Relaxed structures from a DFT study of Sb on Al's site in Al7BN8 (Cm)

They can include metastable forms and reference structures, such as a clean host or a free molecule. Learned potentials proposed many of the starting structures, and made any amorphous part.

A periodic cell (Al104B15N120Sb, charge -2), relaxed in r2SCAN:
240
Lattice="9.7746 -9.1373 5.2844 -9.7746 -9.1373 -5.2844 4.8652 -9.1373 -10.5552" pbc="T T T"
Al 0.02 -13.727 -13.155
Al 0.058 -22.847 -13.142
Al 0.075 -19.784 -13.133
N -1.84 -19.719 -13.06
Al 0.058 -16.757 -13.143
Al -4.91 -16.75 -13.096
N -1.77 -17.085 -12.737
N 0.82 -21.322 -12.294
N 0.685 -18.287 -12.267
N -4.219 -15.242 -12.28
Al -2.352 -15.237 -12.315
N 0.835 -15.232 -12.289
B -2.408 -18.323 -12.156
N 2.982 -21.297 -10.686
N 2.986 -15.233 -10.675
N -1.92 -12.165 -10.657
N 3.037 -24.259 -10.601
N -1.916 -18.341 -10.555
Al -0.016 -18.283 -10.56
Al -4.887 -15.226 -10.564
Al -0.027 -12.192 -10.573
Al 0.119 -21.316 -10.537
N 3.142 -18.27 -10.534
N -1.76 -15.22 -10.537
Al 0.113 -15.236 -10.547
N 3.134 -12.205 -10.548
Al 2.49 -16.785 -9.655
Al -2.397 -13.732 -9.656
Al 2.486 -13.683 -9.658
Al 2.452 -10.722 -9.671
N 4.639 -25.986 -9.6
N 5.511 -22.856 -9.647
Al 2.469 -22.842 -9.642
N 0.62 -19.775 -9.633
Al 2.499 -19.761 -9.65
N 5.49 -19.834 -9.638
N 0.609 -16.78 -9.642
N -4.275 -16.726 -9.636
Al -2.391 -16.722 -9.648
N 5.498 -16.726 -9.64
N -4.277 -13.724 -9.639
N 0.607 -13.687 -9.647
N 5.501 -13.728 -9.64
N 0.583 -10.705 -9.642
N 5.497 -10.622 -9.646
Al 4.967 -22.864 -7.867
Al 0.078 -19.811 -7.858
Al 4.959 -19.785 -7.857
Al 9.816 -19.827 -7.869
Al 4.96 -16.76 -7.862
Al 0.068 -16.74 -7.867
Al 9.827 -16.744 -7.869
Al -4.809 -13.682 -7.862
Al 0.067 -13.715 -7.871
Al 4.956 -13.69 -7.864
Al -4.806 -10.652 -7.861
Al 4.953 -10.653 -7.864
Al 0.066 -10.648 -7.867
N 3.047 -22.94 -7.805
N 7.911 -19.893 -7.803
N 3.04 -19.66 -7.8
N 3.04 -16.873 -7.814
N -1.849 -16.621 -7.797
N 7.914 -16.618 -7.808
N -1.85 -13.825 -7.804
N 7.918 -13.834 -7.8
N 3.036 -13.578 -7.818
N -6.726 -10.75 -7.787
N 3.028 -10.765 -7.826
N -1.843 -10.531 -7.807
N 7.894 -22.603 -7.733
N 2.939 -7.442 -7.642
N 10.547 -18.29 -7.054
N 0.672 -21.31 -6.984
Al 2.517 -21.316 -6.979
N 5.691 -21.31 -7.01
B 7.335 -21.306 -6.99
N 10.416 -21.336 -7.003
N 0.822 -18.27 -7.02
B 2.459 -18.277 -7.007
N 5.548 -18.268 -6.997
Al 7.395 -18.262 -6.977
N -4.064 -15.221 -7.023
B -2.43 -15.226 -7.003
N 0.657 -15.227 -7.006
Al 2.5 -15.228 -7.006
N 5.711 -15.225 -7.023
B 7.351 -15.23 -7.003
N 10.404 -15.23 -7.02
B -7.309 -12.153 -6.989
N -4.224 -12.17 -7
Al -2.384 -12.172 -6.994
N 0.82 -12.182 -7.027
B 2.452 -12.168 -7.016
N 5.537 -12.178 -7.003
Al 7.381 -12.198 -6.974
N 0.651 -9.153 -6.987
N 5.69 -9.152 -6.982
N -4.03 -9.128 -7.034
B -2.4 -9.132 -7.017
Al 2.483 -9.134 -6.952
N 12.63 -18.392 -5.508
N 2.989 -18.268 -5.416
N -1.909 -15.225 -5.41
N 7.897 -15.234 -5.404
N 2.981 -12.168 -5.442
N -6.781 -12.145 -5.395
N -1.875 -9.145 -5.408
Al 5.019 -21.31 -5.256
Al 0.128 -18.271 -5.262
Al 4.892 -18.265 -5.281
N 8.049 -18.265 -5.257
Al 9.952 -18.261 -5.256
Al 14.524 -18.325 -5.304
Al -0.009 -15.228 -5.289
N 3.144 -15.224 -5.288
Al 5.025 -15.227 -5.266
Al 9.823 -15.244 -5.269
Al -4.883 -12.165 -5.282
N -1.744 -12.177 -5.273
Al 0.128 -12.181 -5.27
Al 4.885 -12.191 -5.285
N -6.548 -9.092 -5.251
Al -4.67 -9.128 -5.264
Al 0.012 -9.141 -5.275
N 2.981 -6.07 -5.345
N 3.14 -21.301 -5.241
N 8.017 -12.193 -5.247
N 3.133 -9.144 -5.226
Al 5.012 -9.148 -5.237
Al 0.139 -6.08 -5.242
N 0.627 -19.81 -4.357
Al 2.507 -19.808 -4.358
N 5.504 -19.759 -4.355
Al 7.394 -19.747 -4.366
Al -2.389 -16.784 -4.374
N 5.525 -16.771 -4.37
Al 7.412 -16.779 -4.367
N 0.616 -16.723 -4.372
Al 2.498 -16.715 -4.397
N 10.471 -16.729 -4.355
Al 12.473 -16.712 -4.365
N -4.271 -13.67 -4.371
Al -2.388 -13.663 -4.382
N 0.609 -13.73 -4.38
Al 2.488 -13.716 -4.437
N 5.523 -13.685 -4.372
Al 7.405 -13.693 -4.364
N -4.241 -10.689 -4.359
Al -2.364 -10.69 -4.367
N 0.623 -10.644 -4.355
Al 2.503 -10.636 -4.357
N -4.177 -7.61 -4.368
Al -2.333 -7.587 -4.365
N 0.625 -7.639 -4.351
Al 2.508 -7.64 -4.35
N 10.366 -13.715 -4.343
N 5.484 -10.706 -4.339
Al 7.368 -10.736 -4.312
Al -7.263 -10.573 -4.345
N 0.626 -4.529 -4.344
Al 2.506 -4.516 -4.348
Sb -7.189 -7.313 -4.216
N 3.052 -13.755 -2.655
Al 0.067 -16.751 -2.585
Al 9.907 -16.759 -2.591
Al 4.982 -16.728 -2.59
N 3.062 -16.624 -2.59
Al 0.074 -13.698 -2.588
Al 4.972 -13.725 -2.591
Al 9.851 -13.684 -2.565
N -1.843 -13.557 -2.555
Al 0.09 -10.678 -2.575
Al 4.954 -10.659 -2.565
Al 0.096 -7.602 -2.571
Al 4.966 -7.623 -2.577
Al 0.087 -4.572 -2.571
N -1.847 -16.863 -2.55
N 7.971 -16.879 -2.526
N 7.941 -13.578 -2.514
N -1.819 -10.78 -2.53
N 7.932 -10.804 -2.49
N 3.042 -10.528 -2.509
N 3.051 -7.731 -2.506
N -1.808 -7.49 -2.515
N -1.822 -4.704 -2.522
N 3.051 -4.42 -2.505
N 0.818 -15.226 -1.754
B 2.498 -15.147 -1.842
N 0.664 -18.262 -1.707
Al 2.509 -18.216 -1.686
B 12.197 -15.269 -1.665
Al -2.398 -15.21 -1.745
N 5.597 -15.231 -1.731
Al 7.425 -15.236 -1.703
N 10.575 -15.206 -1.705
B -2.413 -12.18 -1.725
N 0.673 -12.191 -1.72
Al 2.514 -12.191 -1.706
N 5.718 -12.191 -1.733
B 7.354 -12.195 -1.706
Al -2.357 -9.138 -1.707
N 0.837 -9.138 -1.733
B 2.465 -9.139 -1.712
N 5.55 -9.139 -1.717
Al 7.392 -9.14 -1.705
B -2.412 -6.092 -1.72
N 0.679 -6.084 -1.712
Al 2.517 -6.077 -1.7
Al -2.384 -3.061 -1.719
N 0.836 -3.032 -1.735
N 3.114 -15.014 -0.485
N 7.886 -12.189 -0.117
N 2.989 -9.131 -0.119
Al 0.062 -15.271 0.028
Al 4.912 -15.226 0.013
N 8.048 -15.223 0.032
Al 0.02 -12.213 0.002
N 3.144 -12.176 0.026
Al 5.015 -12.193 0.019
Al 9.782 -12.175 0.012
Al 0.148 -9.144 0.025
Al 4.887 -9.141 0
N 8.026 -9.139 0.02
Al 0.014 -6.089 0.002
N 3.148 -6.076 0.025
Al 5.024 -6.084 0.019
Al 0.148 -3.04 0.023
Al 2.554 -13.721 0.922
N 5.531 -13.717 0.924
Al 7.397 -13.739 0.921
Al 2.505 -10.696 0.915
N 5.506 -10.64 0.908
Al 7.384 -10.639 0.899
Al 2.51 -7.575 0.909
N 5.502 -7.637 0.906
Al 2.514 -4.579 0.914
N 7.933 -10.57 2.721
Al 9.853 -10.638 2.701
B 7.302 -9.205 3.556

A periodic cell (Al104B15N120Sb, charge -3, atomic moments summing to 0.6 μB), relaxed in r2SCAN:
240
Lattice="9.7746 -9.1373 5.2844 -9.7746 -9.1373 -5.2844 4.8652 -9.1373 -10.5552" pbc="T T T"
N -1.693 -20.102 -13.328
Al 0.024 -13.736 -13.151
Al 0.051 -22.855 -13.139
Al -4.882 -16.703 -13.104
N -1.787 -16.972 -12.482
N 0.861 -21.352 -12.287
N 0.638 -18.315 -12.308
Al -2.385 -15.159 -12.264
N 0.834 -15.242 -12.288
N -4.246 -15.203 -12.239
B -2.561 -17.956 -11.824
N 2.984 -21.298 -10.674
N 2.986 -15.236 -10.671
N 3.048 -24.261 -10.602
Al 0.117 -21.314 -10.552
Al -0.05 -18.269 -10.596
Al -0.012 -12.186 -10.565
N -1.909 -12.146 -10.645
N 3.122 -18.27 -10.547
Al -4.901 -15.207 -10.533
N -1.772 -15.166 -10.476
Al 0.099 -15.229 -10.549
N 3.147 -12.207 -10.544
N -1.971 -18.307 -10.446
Al 2.477 -19.757 -9.662
N 0.591 -16.78 -9.65
Al 2.475 -16.786 -9.664
Al 2.496 -13.682 -9.655
Al 2.493 -10.716 -9.661
N 4.682 -25.974 -9.609
Al 2.467 -22.847 -9.647
N 5.485 -22.838 -9.633
N 0.592 -19.762 -9.649
N 5.486 -19.825 -9.634
N -4.287 -16.706 -9.6
Al -2.403 -16.651 -9.566
N 5.494 -16.733 -9.64
N -4.277 -13.706 -9.622
Al -2.4 -13.687 -9.618
N 0.618 -13.684 -9.642
N 5.509 -13.733 -9.636
N 0.619 -10.704 -9.636
N 5.524 -10.627 -9.648
Al 4.954 -22.848 -7.855
Al 0.068 -19.81 -7.868
Al 4.949 -19.782 -7.856
Al 9.823 -19.832 -7.86
Al 4.956 -16.765 -7.861
Al 9.833 -16.757 -7.865
Al 0.076 -16.737 -7.866
Al -4.813 -13.683 -7.851
Al 0.08 -13.709 -7.866
Al 4.972 -13.69 -7.86
N -6.731 -10.8 -7.856
Al -4.813 -10.656 -7.858
Al 0.09 -10.649 -7.867
Al 5.045 -10.635 -7.851
N 3.031 -22.957 -7.801
N 7.915 -19.893 -7.793
N 3.028 -19.665 -7.814
N 3.033 -16.877 -7.821
N 7.92 -16.654 -7.805
N -1.841 -16.607 -7.754
N 7.913 -13.936 -7.784
N -1.837 -13.815 -7.78
N 3.054 -13.576 -7.815
N 3.09 -10.749 -7.816
N -1.814 -10.537 -7.809
N 7.899 -22.579 -7.714
N 2.966 -7.437 -7.655
N -3.985 -9.137 -7.056
N 0.662 -21.312 -6.996
Al 2.504 -21.321 -6.992
N 5.689 -21.298 -7.004
B 7.344 -21.291 -6.984
N 10.425 -21.342 -6.997
N 0.817 -18.273 -7.025
B 2.455 -18.278 -7.013
N 5.545 -18.271 -6.995
Al 7.394 -18.272 -6.968
N 10.564 -18.297 -7.045
B 7.363 -15.253 -7.016
N -4.057 -15.219 -7.005
B -2.42 -15.217 -6.972
N 0.668 -15.224 -7.005
Al 2.511 -15.227 -7.007
N 5.708 -15.24 -7.02
N 10.414 -15.242 -7.02
Al 7.413 -12.266 -7.013
B -7.297 -12.202 -7.02
N -4.213 -12.173 -7.004
Al -2.374 -12.165 -6.981
N 0.852 -12.177 -7.027
B 2.483 -12.166 -7.011
N 5.562 -12.182 -6.991
N 0.683 -9.152 -6.996
B -2.376 -9.137 -7.025
Al 2.514 -9.127 -6.957
N 5.716 -9.087 -6.898
N 12.666 -18.389 -5.504
N -6.783 -12.236 -5.492
N 2.987 -18.273 -5.429
N -1.901 -15.222 -5.392
N 7.906 -15.249 -5.395
N 2.996 -12.172 -5.436
N -6.463 -9.295 -5.394
N -1.823 -9.153 -5.426
N 3.137 -21.316 -5.267
Al 5.015 -21.304 -5.253
Al 0.127 -18.275 -5.265
Al 4.892 -18.268 -5.277
N 8.061 -18.266 -5.251
Al 9.965 -18.267 -5.25
Al 14.573 -18.324 -5.304
Al 9.83 -15.251 -5.27
Al 0 -15.228 -5.286
N 3.153 -15.231 -5.29
Al 5.034 -15.237 -5.263
Al -4.886 -12.162 -5.285
N -1.708 -12.193 -5.273
Al 0.155 -12.187 -5.271
Al 4.896 -12.199 -5.282
N 8.012 -12.195 -5.256
Al -4.643 -9.167 -5.285
Al 0.045 -9.144 -5.283
Al 0.149 -6.085 -5.25
N 2.977 -6.074 -5.344
N 3.122 -9.143 -5.213
Al 4.978 -9.138 -5.171
N 0.62 -19.819 -4.374
Al 2.501 -19.825 -4.385
N 5.509 -19.759 -4.356
Al 7.397 -19.74 -4.355
Al -2.381 -16.787 -4.365
N 5.53 -16.777 -4.367
Al 7.417 -16.783 -4.362
N 0.62 -16.728 -4.378
Al 2.504 -16.721 -4.396
N 10.488 -16.733 -4.359
Al 12.499 -16.717 -4.373
N -4.273 -13.676 -4.366
Al -2.388 -13.657 -4.373
N 0.629 -13.736 -4.378
Al 2.505 -13.725 -4.431
N 5.526 -13.693 -4.365
Al 7.409 -13.703 -4.37
Al -7.214 -10.668 -4.439
N -4.145 -10.714 -4.399
Al -2.311 -10.693 -4.381
N 0.639 -10.649 -4.351
N -4.116 -7.649 -4.388
Al -2.297 -7.605 -4.377
N 0.625 -4.532 -4.352
Al 2.502 -4.524 -4.359
N 10.363 -13.715 -4.346
Al 7.345 -10.761 -4.295
N 5.466 -10.713 -4.321
Al 2.512 -10.646 -4.345
N 0.63 -7.64 -4.347
Al 2.505 -7.635 -4.341
Sb -7.12 -7.326 -4.109
Al 0.083 -16.76 -2.585
Al 9.923 -16.76 -2.596
Al 4.987 -16.745 -2.582
N 3.069 -16.642 -2.596
N 3.057 -13.761 -2.649
Al 0.085 -13.703 -2.589
Al 4.972 -13.74 -2.58
Al 9.843 -13.69 -2.569
N -1.825 -13.568 -2.553
Al -4.764 -10.718 -2.647
Al 0.097 -10.682 -2.57
Al -4.851 -7.615 -2.622
Al 0.093 -7.609 -2.566
Al 0.082 -4.582 -2.578
N -1.831 -16.869 -2.547
N 7.992 -16.877 -2.532
N 7.934 -13.584 -2.514
N -1.803 -10.784 -2.526
N 7.924 -10.811 -2.483
Al 4.95 -10.671 -2.543
N 3.043 -10.538 -2.496
N 3.048 -7.745 -2.499
Al 4.957 -7.619 -2.544
N -1.805 -7.5 -2.511
N -1.825 -4.712 -2.523
N 3.051 -4.462 -2.537
N 0.819 -15.23 -1.752
B 2.492 -15.15 -1.812
N 0.677 -18.276 -1.723
Al 2.529 -18.264 -1.723
Al -2.389 -15.217 -1.746
N 5.59 -15.244 -1.717
Al 7.419 -15.248 -1.698
N 10.583 -15.207 -1.715
B 12.212 -15.249 -1.688
B -2.407 -12.197 -1.719
N 0.676 -12.197 -1.712
Al 2.517 -12.207 -1.691
N 5.714 -12.202 -1.721
B 7.35 -12.205 -1.696
Al -2.392 -9.147 -1.724
N 0.841 -9.144 -1.728
B 2.466 -9.148 -1.702
N 5.551 -9.144 -1.708
Al 7.391 -9.144 -1.694
B -2.419 -6.102 -1.723
N 0.679 -6.091 -1.711
Al 2.516 -6.089 -1.697
Al -2.374 -3.068 -1.715
N 0.83 -3.051 -1.75
N 3.086 -15 -0.458
N 7.88 -12.2 -0.114
N 2.992 -9.145 -0.112
Al 0.074 -15.254 0.029
Al 4.89 -15.276 0.04
N 8.063 -15.226 0.027
Al 0.015 -12.203 0.008
N 3.135 -12.187 0.046
Al 5.005 -12.213 0.032
Al 9.774 -12.184 0.004
Al 4.888 -9.151 0.011
Al 0.131 -9.145 0.021
N 8.025 -9.146 0.027
Al 0.016 -6.091 0.004
N 3.149 -6.105 0.027
Al 5.022 -6.09 0.032
Al 0.164 -3.044 0.02
Al 7.389 -13.757 0.921
Al 2.529 -13.747 0.94
N 5.525 -13.739 0.927
Al 2.502 -10.703 0.925
N 5.506 -10.652 0.915
Al 7.385 -10.65 0.904
Al 2.509 -7.594 0.915
N 5.511 -7.647 0.91
Al 2.529 -4.595 0.912
Al 9.863 -10.653 2.693
N 7.94 -10.575 2.724
B 7.321 -9.21 3.563

A periodic cell (Al104B15N120Sb, charge -1, atomic moments summing to 0.6 μB), relaxed in r2SCAN:
240
Lattice="9.7746 -9.1373 5.2844 -9.7746 -9.1373 -5.2844 4.8652 -9.1373 -10.5552" pbc="T T T"
Al 0.051 -22.85 -13.144
Al 0.075 -19.79 -13.131
N -1.841 -19.7 -13.062
Al 0.11 -16.779 -13.098
Al -4.933 -16.747 -13.084
Al 0.05 -13.708 -13.145
N -1.737 -17.031 -12.772
N 0.815 -21.326 -12.294
N 0.695 -18.306 -12.252
N -4.231 -15.245 -12.279
Al -2.376 -15.239 -12.275
N 0.829 -15.227 -12.285
B -2.393 -18.306 -12.175
N 2.975 -21.303 -10.685
N 2.981 -15.232 -10.677
N -1.922 -12.177 -10.675
N 3.023 -24.272 -10.595
N -1.914 -18.328 -10.582
Al -4.895 -15.228 -10.557
Al -0.027 -12.191 -10.567
Al 0.114 -21.316 -10.536
Al -0.012 -18.287 -10.548
N 3.143 -18.273 -10.527
N -1.764 -15.221 -10.522
Al 0.11 -15.234 -10.536
N 3.129 -12.197 -10.54
N 5.501 -22.852 -9.651
Al 2.49 -16.785 -9.65
Al 2.485 -13.681 -9.654
Al 2.449 -10.715 -9.662
N 4.731 -25.959 -9.615
Al 2.456 -22.844 -9.642
N 0.618 -19.778 -9.629
Al 2.496 -19.764 -9.645
N 5.49 -19.836 -9.638
N 0.609 -16.78 -9.639
N -4.278 -16.728 -9.636
Al -2.395 -16.724 -9.638
N 5.494 -16.726 -9.639
N -4.281 -13.727 -9.64
Al -2.401 -13.732 -9.647
N 0.605 -13.685 -9.643
N 5.495 -13.726 -9.639
N 0.58 -10.703 -9.638
N 5.493 -10.621 -9.643
Al 4.957 -22.867 -7.868
Al 0.074 -19.811 -7.855
Al 4.957 -19.79 -7.858
Al 9.818 -19.824 -7.867
Al 4.96 -16.763 -7.86
Al 0.067 -16.74 -7.862
Al 9.822 -16.745 -7.869
Al -4.814 -13.686 -7.862
Al 0.066 -13.716 -7.866
Al 4.954 -13.69 -7.862
Al -4.807 -10.658 -7.865
Al 4.95 -10.651 -7.861
Al 0.058 -10.649 -7.864
N 3.039 -22.95 -7.806
N 7.915 -22.671 -7.768
N 7.91 -19.917 -7.801
N 3.039 -19.666 -7.799
N 3.039 -16.875 -7.809
N -1.85 -16.622 -7.795
N 7.91 -16.625 -7.807
N -1.851 -13.824 -7.802
N 7.913 -13.829 -7.8
N 3.035 -13.575 -7.813
N -6.727 -10.761 -7.795
N 3.027 -10.766 -7.82
N -1.851 -10.531 -7.804
N 2.938 -7.452 -7.673
N 10.55 -18.288 -7.05
N 0.667 -21.313 -6.986
Al 2.509 -21.32 -6.979
N 5.697 -21.322 -7.015
B 7.333 -21.32 -6.997
N 10.42 -21.328 -6.994
N 0.821 -18.271 -7.019
B 2.456 -18.276 -7.005
N 5.548 -18.275 -6.997
Al 7.393 -18.272 -6.98
N -4.066 -15.223 -7.022
B -2.434 -15.225 -7.001
N 0.657 -15.227 -7.003
Al 2.499 -15.228 -7.001
N 5.708 -15.226 -7.02
B 7.345 -15.232 -7.001
N 10.396 -15.231 -7.019
B -7.314 -12.164 -6.996
N -4.229 -12.173 -7
Al -2.388 -12.175 -6.991
N 0.817 -12.182 -7.025
B 2.448 -12.172 -7.012
N 5.534 -12.175 -7.004
Al 7.377 -12.19 -6.976
N 0.64 -9.151 -6.986
N -4.043 -9.125 -7.03
B -2.412 -9.131 -7.014
Al 2.471 -9.138 -6.957
N 5.701 -9.135 -6.995
N 12.643 -18.371 -5.487
N 2.986 -18.27 -5.413
N -1.909 -15.225 -5.408
N 7.888 -15.235 -5.404
N -6.785 -12.157 -5.398
N 2.98 -12.169 -5.432
N -1.901 -9.134 -5.398
N 2.974 -6.075 -5.36
Al 5.016 -21.315 -5.258
Al 0.127 -18.271 -5.262
Al 4.887 -18.269 -5.283
N 8.044 -18.271 -5.259
Al 9.944 -18.263 -5.257
Al 14.526 -18.329 -5.309
Al -0.01 -15.228 -5.287
N 3.142 -15.224 -5.282
Al 5.021 -15.228 -5.266
Al 9.812 -15.247 -5.27
Al -4.886 -12.17 -5.282
N -1.746 -12.177 -5.271
Al 0.127 -12.18 -5.267
Al 4.882 -12.185 -5.285
N 8.014 -12.188 -5.251
N -6.574 -9.12 -5.263
Al -4.691 -9.127 -5.263
Al -0.005 -9.138 -5.274
N 3.138 -21.308 -5.246
N 3.131 -9.141 -5.238
Al 5.01 -9.144 -5.245
Al 0.129 -6.083 -5.246
N 0.623 -19.812 -4.357
Al 2.503 -19.814 -4.364
N 5.503 -19.764 -4.359
Al 7.392 -19.755 -4.368
Al -2.391 -16.783 -4.373
N 5.522 -16.775 -4.373
Al 7.408 -16.783 -4.371
N 0.616 -16.723 -4.368
Al 2.498 -16.715 -4.393
N 10.46 -16.731 -4.357
Al 12.456 -16.717 -4.368
N -4.272 -13.671 -4.37
Al -2.389 -13.665 -4.38
N 0.61 -13.73 -4.376
Al 2.49 -13.719 -4.424
N 5.521 -13.682 -4.378
Al 7.404 -13.689 -4.368
N -4.252 -10.683 -4.358
Al -2.372 -10.694 -4.366
N 0.617 -10.639 -4.358
Al 2.498 -10.632 -4.362
N -4.246 -7.582 -4.353
Al -2.368 -7.578 -4.361
N 0.612 -7.639 -4.353
Al 2.497 -7.643 -4.356
Al 2.497 -4.521 -4.353
N 10.357 -13.718 -4.346
N 5.486 -10.699 -4.346
Al 7.369 -10.726 -4.322
Al -7.269 -10.605 -4.348
N 0.615 -4.532 -4.347
Sb -7.272 -7.405 -4.243
Al 0.067 -16.751 -2.585
Al 9.897 -16.761 -2.594
Al 4.979 -16.732 -2.598
N 3.059 -16.621 -2.575
N 3.053 -13.775 -2.629
Al 0.074 -13.699 -2.59
Al 4.975 -13.717 -2.602
Al 9.846 -13.683 -2.567
N -1.843 -13.566 -2.55
Al 0.09 -10.68 -2.577
Al 4.953 -10.654 -2.571
Al 0.087 -7.602 -2.573
Al 4.96 -7.623 -2.577
Al 0.084 -4.573 -2.571
N -1.847 -16.867 -2.543
N 7.962 -16.882 -2.527
N 7.937 -13.573 -2.517
N -1.821 -10.788 -2.53
N 7.928 -10.799 -2.497
N 3.04 -10.529 -2.517
N 3.044 -7.734 -2.513
N -1.828 -7.493 -2.517
N -1.827 -4.699 -2.518
N 3.045 -4.426 -2.509
B 2.509 -15.16 -1.818
N 5.602 -15.229 -1.754
N 0.663 -18.263 -1.709
Al 2.505 -18.236 -1.71
B 12.192 -15.262 -1.675
Al -2.411 -15.215 -1.746
N 0.824 -15.226 -1.742
Al 7.43 -15.233 -1.715
N 10.568 -15.21 -1.71
B -2.418 -12.186 -1.726
N 0.671 -12.193 -1.72
Al 2.512 -12.187 -1.714
N 5.714 -12.188 -1.736
B 7.35 -12.19 -1.709
Al -2.346 -9.152 -1.698
N 0.831 -9.139 -1.735
B 2.461 -9.137 -1.716
N 5.547 -9.138 -1.718
Al 7.388 -9.139 -1.702
B -2.412 -6.086 -1.714
N 0.671 -6.087 -1.713
Al 2.511 -6.082 -1.703
Al -2.381 -3.051 -1.713
N 0.831 -3.033 -1.734
N 3.122 -15.041 -0.419
N 7.88 -12.187 -0.117
N 2.985 -9.133 -0.12
Al 0.022 -15.23 0.003
Al 4.945 -15.204 -0.031
N 8.029 -15.225 0.031
Al 0.011 -12.203 -0.002
N 3.142 -12.175 0.018
Al 5.015 -12.189 0.017
Al 9.778 -12.175 0.01
Al 0.15 -9.144 0.027
Al 4.884 -9.14 -0.002
N 8.025 -9.137 0.022
Al 0.012 -6.09 0.003
N 3.145 -6.08 0.023
Al 5.022 -6.086 0.021
Al 0.141 -3.041 0.024
Al 2.53 -13.7 0.902
N 5.526 -13.722 0.924
Al 7.399 -13.732 0.923
Al 2.504 -10.696 0.912
N 5.502 -10.639 0.91
Al 7.382 -10.634 0.902
Al 2.506 -7.577 0.909
N 5.501 -7.639 0.908
Al 2.509 -4.588 0.914
N 7.93 -10.558 2.729
Al 9.85 -10.64 2.699
B 7.305 -9.189 3.557
